Relaxed structures: F-43m ZnS(110) on Imma Ca3GeO(001)

3 cells of ZnS(110) on 1 of Ca3GeO(001), with [1-1-2] along [100]; the film is strained by +0.9% and +0.9% in the plane and −0.6% along its normal. The learned potential PET-MAD placed the film on the substrate, for up to three pairs of terminations. DFT then relaxed up to 6 Å on each side of the interface, with the rest of the substrate held and the rest of the film rigid, and the same atoms of each slab alone.

The interface (42 Ca, 14 Ge, 14 O, 30 S and 30 Zn atoms), relaxed in r2SCAN+rVV10:
130
Lattice="6.6392 0 0 0 9.3867 0 0 0 56" pbc="T T F"
Ca 4.457 0.013 7.42
Ca 4.457 4.687 7.418
Ca 0.166 7.039 8.445
O 6.435 4.721 8.617
O 6.436 9.357 8.618
Ca 0.059 2.347 8.694
Ge 3.386 2.349 8.763
Ge 3.425 7.038 8.83
Ca 1.782 4.759 10.111
Ca 1.78 9.321 10.111
Ca 5.142 4.851 10.505
Ca 5.141 9.226 10.505
Ca 3.326 2.346 11.76
O 3.329 0.014 11.997
Ge 0.031 2.348 11.965
O 3.329 4.678 11.997
Ge 0.076 7.042 11.968
Ca 3.241 7.04 12.175
Ca 1.66 0.205 13.635
Ca 4.979 0.205 13.635
Ca 1.66 4.488 13.635
Ca 4.979 4.488 13.635
Ca 0 7.04 15.017
O 0 0 15.303
Ge 3.32 2.347 15.294
O 0 4.693 15.303
Ge 3.32 7.04 15.312
Ca 0 2.347 15.589
Ca 1.66 4.899 16.97
Ca 4.979 4.899 16.97
Ca 1.66 9.181 16.97
Ca 4.979 9.181 16.97
Ca 3.32 2.347 18.352
O 3.32 0 18.638
Ge 0 2.347 18.647
O 3.32 4.693 18.638
Ge 0 7.04 18.629
Ca 3.32 7.04 18.924
Ca 1.66 0.205 20.306
Ca 4.979 0.205 20.306
Ca 1.66 4.488 20.306
Ca 4.979 4.488 20.306
Ca 0 7.04 21.687
O 0 0 21.973
Ge 3.32 2.347 21.964
O 0 4.693 21.973
Ge 3.32 7.04 21.982
Ca 0 2.347 22.259
Ca 1.66 4.899 23.641
Ca 4.979 4.899 23.641
Ca 1.66 9.181 23.641
Ca 4.979 9.181 23.641
Ca 3.302 2.367 25.068
O 3.313 9.37 25.25
Ge 0.007 2.382 25.328
O 3.328 4.713 25.311
Ge 0.035 7.037 25.325
Ca 3.311 7.025 25.459
Ca 5.072 0.082 26.807
Ca 1.695 0.08 27.016
Ca 1.708 4.584 27.079
Ca 5.039 4.615 27.063
Ge 3.402 2.147 28.251
Ge 3.569 7.073 28.367
O 6.518 0.025 28.49
Ca 0.188 7.116 28.514
O 0.034 4.696 28.721
Ca 0.077 2.288 28.771
Zn 2.985 3.527 29.973
Ca 4.815 9.279 30.121
Zn 2.712 6.891 30.541
Ca 5.794 4.869 30.829
S 0.783 8.006 31.341
S 5.823 2.058 31.496
S 3.156 4.943 31.66
Zn 1.086 0.854 31.842
S 4.405 8.222 33.184
Zn 4.6 1.136 33.399
S 2.36 1.873 33.421
S 6.628 5.068 33.445
Zn 6.568 7.376 33.459
Zn 2.115 4.224 33.572
Zn 3.385 7.476 35.172
Zn 1.164 1.121 35.307
S 5.62 1.948 35.295
Zn 5.529 4.286 35.296
S 3.358 5.107 35.309
S 1.146 8.196 35.259
Zn 4.46 1.158 37.162
S 2.259 1.948 37.161
Zn 2.247 4.287 37.162
S 0.045 5.077 37.161
Zn 0.034 7.416 37.162
S 4.472 8.206 37.161
Zn 1.141 1.158 39.05
S 5.578 1.948 39.049
Zn 5.567 4.287 39.05
S 3.365 5.077 39.049
Zn 3.354 7.416 39.05
S 1.152 8.206 39.049
Zn 4.46 1.158 40.937
S 2.259 1.948 40.936
Zn 2.247 4.287 40.937
S 0.045 5.077 40.936
Zn 0.034 7.416 40.937
S 4.472 8.206 40.936
Zn 1.141 1.158 42.825
S 5.578 1.948 42.824
Zn 5.567 4.287 42.825
S 3.365 5.077 42.824
Zn 3.354 7.416 42.825
S 1.152 8.206 42.824
Zn 4.452 1.155 44.685
S 2.244 1.941 44.728
Zn 2.239 4.284 44.685
S 0.031 5.07 44.728
Zn 0.026 7.413 44.685
S 4.457 8.199 44.728
S 5.576 1.95 46.583
S 3.363 5.079 46.583
S 1.15 8.208 46.583
Zn 1.139 1.162 46.673
Zn 5.566 4.29 46.673
Zn 3.353 7.419 46.673
Zn 4.148 0.937 48.037
Zn 1.935 4.066 48.037
Zn 6.361 7.195 48.037
S 2.189 1.899 48.591
S 6.615 5.028 48.591
S 4.402 8.157 48.591

The slab of Imma Ca3GeO(001) alone (42 Ca, 14 Ge and 14 O atoms), relaxed in r2SCAN+rVV10:
70
Lattice="6.6392 0 0 0 9.3867 0 0 0 35.84" pbc="T T F"
Ca 4.457 0.013 6.701
Ca 4.457 4.687 6.699
Ca 0.166 7.039 7.727
O 6.435 4.721 7.899
O 6.436 9.357 7.899
Ca 0.059 2.347 7.975
Ge 3.386 2.349 8.044
Ge 3.425 7.038 8.111
Ca 1.782 4.759 9.393
Ca 1.78 9.321 9.393
Ca 5.142 4.851 9.786
Ca 5.141 9.226 9.786
Ca 3.326 2.346 11.041
Ge 0.031 2.348 11.246
Ge 0.076 7.042 11.249
O 3.329 0.014 11.278
O 3.329 4.678 11.278
Ca 3.241 7.04 11.457
Ca 1.66 0.205 12.916
Ca 4.979 0.205 12.916
Ca 1.66 4.488 12.916
Ca 4.979 4.488 12.916
Ca 0 7.04 14.298
O 0 0 14.584
Ge 3.32 2.347 14.575
O 0 4.693 14.584
Ge 3.32 7.04 14.593
Ca 0 2.347 14.87
Ca 1.66 4.899 16.251
Ca 4.979 4.899 16.251
Ca 1.66 9.181 16.251
Ca 4.979 9.181 16.251
Ca 3.32 2.347 17.633
O 3.32 0 17.919
Ge 0 2.347 17.928
O 3.32 4.693 17.919
Ge 0 7.04 17.91
Ca 3.32 7.04 18.205
Ca 1.66 0.205 19.587
Ca 4.979 0.205 19.587
Ca 1.66 4.488 19.587
Ca 4.979 4.488 19.587
Ca 0 7.04 20.968
Ge 3.32 2.347 21.245
O 0 0 21.254
O 0 4.693 21.254
Ge 3.32 7.04 21.263
Ca 0 2.347 21.541
Ca 1.66 4.899 22.922
Ca 4.979 4.899 22.922
Ca 1.66 9.181 22.922
Ca 4.979 9.181 22.922
Ca 3.248 2.347 24.381
Ge 0.084 2.347 24.599
O 3.331 4.709 24.568
Ge 0.039 7.04 24.618
O 3.331 9.372 24.568
Ca 3.323 7.04 24.787
Ca 5.141 0.142 26.071
Ca 5.141 4.552 26.071
Ca 1.771 0.058 26.445
Ca 1.77 4.636 26.445
Ge 3.423 2.348 27.746
Ge 3.398 7.041 27.779
O 6.433 0.022 27.938
O 6.433 4.673 27.938
Ca 0.063 7.041 27.879
Ca 0.157 2.347 28.08
Ca 4.455 4.705 29.149
Ca 4.455 9.377 29.148

The strained slab of F-43m ZnS(110) alone (30 S and 30 Zn atoms), relaxed in r2SCAN+rVV10:
60
Lattice="6.6392 0 0 0 9.3867 0 0 0 30.24" pbc="T T F"
S 5.51 1.898 6.52
S 3.297 5.027 6.521
S 1.083 8.156 6.52
Zn 0.829 0.937 7.072
Zn 5.255 4.066 7.071
Zn 3.042 7.195 7.072
Zn 4.463 1.16 8.44
Zn 2.249 4.288 8.441
Zn 0.036 7.417 8.441
S 2.257 1.946 8.532
S 0.045 5.076 8.531
S 4.471 8.205 8.532
Zn 1.134 1.153 10.43
S 5.565 1.939 10.387
Zn 5.56 4.283 10.429
S 3.352 5.067 10.387
Zn 3.347 7.411 10.429
S 1.14 8.196 10.388
Zn 4.466 1.159 12.292
S 2.264 1.949 12.291
Zn 2.253 4.288 12.292
S 0.051 5.078 12.291
Zn 0.04 7.417 12.292
S 4.477 8.207 12.291
Zn 1.146 1.159 14.179
S 5.584 1.949 14.178
Zn 5.572 4.288 14.179
S 3.371 5.078 14.178
Zn 3.359 7.417 14.179
S 1.158 8.207 14.178
Zn 4.466 1.159 16.067
S 2.264 1.949 16.066
Zn 2.253 4.288 16.067
S 0.051 5.078 16.066
Zn 0.04 7.417 16.067
S 4.477 8.207 16.066
Zn 1.146 1.159 17.954
S 5.584 1.949 17.953
Zn 5.572 4.288 17.954
S 3.371 5.078 17.953
Zn 3.359 7.417 17.954
S 1.158 8.207 17.953
Zn 4.458 1.157 19.814
Zn 2.245 4.286 19.814
Zn 0.032 7.415 19.814
S 2.25 1.942 19.858
S 0.037 5.071 19.858
S 4.463 8.2 19.858
S 5.581 1.951 21.713
S 3.368 5.08 21.713
S 1.155 8.209 21.713
Zn 1.145 1.163 21.803
Zn 5.571 4.292 21.803
Zn 3.358 7.421 21.803
Zn 4.154 0.938 23.167
Zn 1.941 4.067 23.167
Zn 6.367 7.196 23.167
S 2.195 1.9 23.72
S 6.621 5.029 23.72
S 4.408 8.158 23.72
